Relaxed structures from a DFT study of CF2C(O)O adsorbed on Ru(0001)

They can include metastable forms and reference structures, such as a clean host or a free molecule. Learned potentials proposed many of the starting structures, and made any amorphous part.

A slab (C2F2O2Ru64), relaxed in rev-vdW-DF2 with the first 32 atoms held:
70
Lattice="10.8425 0 0 -5.4212 9.3898 0 0 0 22.5" pbc="T T F"
Ru 0 1.565 6
Ru 2.711 1.565 6
Ru 5.421 1.565 6
Ru 8.132 1.565 6
Ru -1.355 3.912 6
Ru 1.355 3.912 6
Ru 4.066 3.912 6
Ru 6.777 3.912 6
Ru -2.711 6.26 6
Ru 0 6.26 6
Ru 2.711 6.26 6
Ru 5.421 6.26 6
Ru -4.066 8.607 6
Ru -1.355 8.607 6
Ru 1.355 8.607 6
Ru 4.066 8.607 6
Ru 1.355 0.783 8.138
Ru 4.066 0.783 8.138
Ru 6.777 0.783 8.138
Ru 9.487 0.783 8.138
Ru 0 3.13 8.138
Ru 2.711 3.13 8.138
Ru 5.421 3.13 8.138
Ru 8.132 3.13 8.138
Ru -1.355 5.477 8.138
Ru 1.355 5.477 8.138
Ru 4.066 5.477 8.138
Ru 6.777 5.477 8.138
Ru -2.711 7.825 8.138
Ru 0 7.825 8.138
Ru 2.711 7.825 8.138
Ru 5.421 7.825 8.138
Ru 0.005 1.563 10.272
Ru 2.716 1.556 10.271
Ru 5.428 1.56 10.273
Ru 8.137 1.56 10.268
Ru -1.348 3.906 10.272
Ru 1.362 3.908 10.271
Ru 4.07 3.908 10.256
Ru 6.779 3.908 10.269
Ru -2.703 6.25 10.279
Ru 0 6.258 10.271
Ru 2.716 6.258 10.257
Ru 5.43 6.258 10.257
Ru -4.064 8.606 10.277
Ru -1.345 8.606 10.278
Ru 1.362 8.605 10.273
Ru 4.071 8.601 10.27
Ru 1.345 0.752 12.326
Ru 4.08 0.758 12.328
Ru 6.779 0.783 12.336
Ru 9.485 0.781 12.333
Ru -0.03 3.107 12.325
Ru 2.717 3.104 12.348
Ru 5.454 3.113 12.324
Ru 8.129 3.124 12.332
Ru -1.382 5.476 12.326
Ru 1.34 5.491 12.346
Ru 6.796 5.476 12.326
Ru -2.707 7.822 12.328
Ru -0.011 7.844 12.327
Ru 5.435 7.838 12.327
Ru 2.717 7.857 12.326
Ru 4.101 5.494 12.366
O 2.629 3.334 14.409
C 2.597 4.629 14.436
O 1.497 5.311 14.411
C 3.911 5.382 14.468
F 4.9 4.678 15.109
F 3.804 6.589 15.111

A slab (C2F2O2Ru64), relaxed in rev-vdW-DF2 with the first 32 atoms held:
70
Lattice="10.8425 0 0 -5.4212 9.3898 0 0 0 22.5" pbc="T T F"
Ru 0 1.565 6
Ru 2.711 1.565 6
Ru 5.421 1.565 6
Ru 8.132 1.565 6
Ru -1.355 3.912 6
Ru 1.355 3.912 6
Ru 4.066 3.912 6
Ru 6.777 3.912 6
Ru -2.711 6.26 6
Ru 0 6.26 6
Ru 2.711 6.26 6
Ru 5.421 6.26 6
Ru -4.066 8.607 6
Ru -1.355 8.607 6
Ru 1.355 8.607 6
Ru 4.066 8.607 6
Ru 1.355 0.783 8.138
Ru 4.066 0.783 8.138
Ru 6.777 0.783 8.138
Ru 9.487 0.783 8.138
Ru 0 3.13 8.138
Ru 2.711 3.13 8.138
Ru 5.421 3.13 8.138
Ru 8.132 3.13 8.138
Ru -1.355 5.477 8.138
Ru 1.355 5.477 8.138
Ru 4.066 5.477 8.138
Ru 6.777 5.477 8.138
Ru -2.711 7.825 8.138
Ru 0 7.825 8.138
Ru 2.711 7.825 8.138
Ru 5.421 7.825 8.138
Ru -1.342 3.908 10.245
Ru 1.369 3.919 10.246
Ru 0.008 1.56 10.255
Ru 2.713 1.563 10.266
Ru 5.43 1.559 10.27
Ru 8.129 1.557 10.275
Ru 4.074 3.906 10.275
Ru 6.774 3.901 10.267
Ru -2.698 6.261 10.268
Ru 0.004 6.259 10.278
Ru 2.716 6.259 10.276
Ru 5.425 6.263 10.285
Ru -4.06 8.602 10.276
Ru -1.349 8.601 10.269
Ru 1.358 8.605 10.277
Ru 4.069 8.604 10.287
Ru 1.383 0.759 12.321
Ru 4.062 0.783 12.334
Ru 6.759 0.772 12.332
Ru 9.486 0.775 12.345
Ru 2.726 3.131 12.325
Ru 5.397 3.119 12.331
Ru 8.136 3.17 12.332
Ru 1.371 5.488 12.328
Ru 4.053 5.473 12.333
Ru 6.745 5.497 12.318
Ru -2.711 7.843 12.332
Ru 0.002 7.83 12.336
Ru 2.702 7.81 12.336
Ru 5.422 7.825 12.335
Ru 0.019 3.091 12.354
Ru -1.376 5.444 12.356
O -2.241 4.346 14.077
C -0.355 2.852 14.399
F 9.7 1.638 14.627
C -1.215 4.023 14.927
F 0.724 2.684 15.203
O -0.987 4.627 15.94
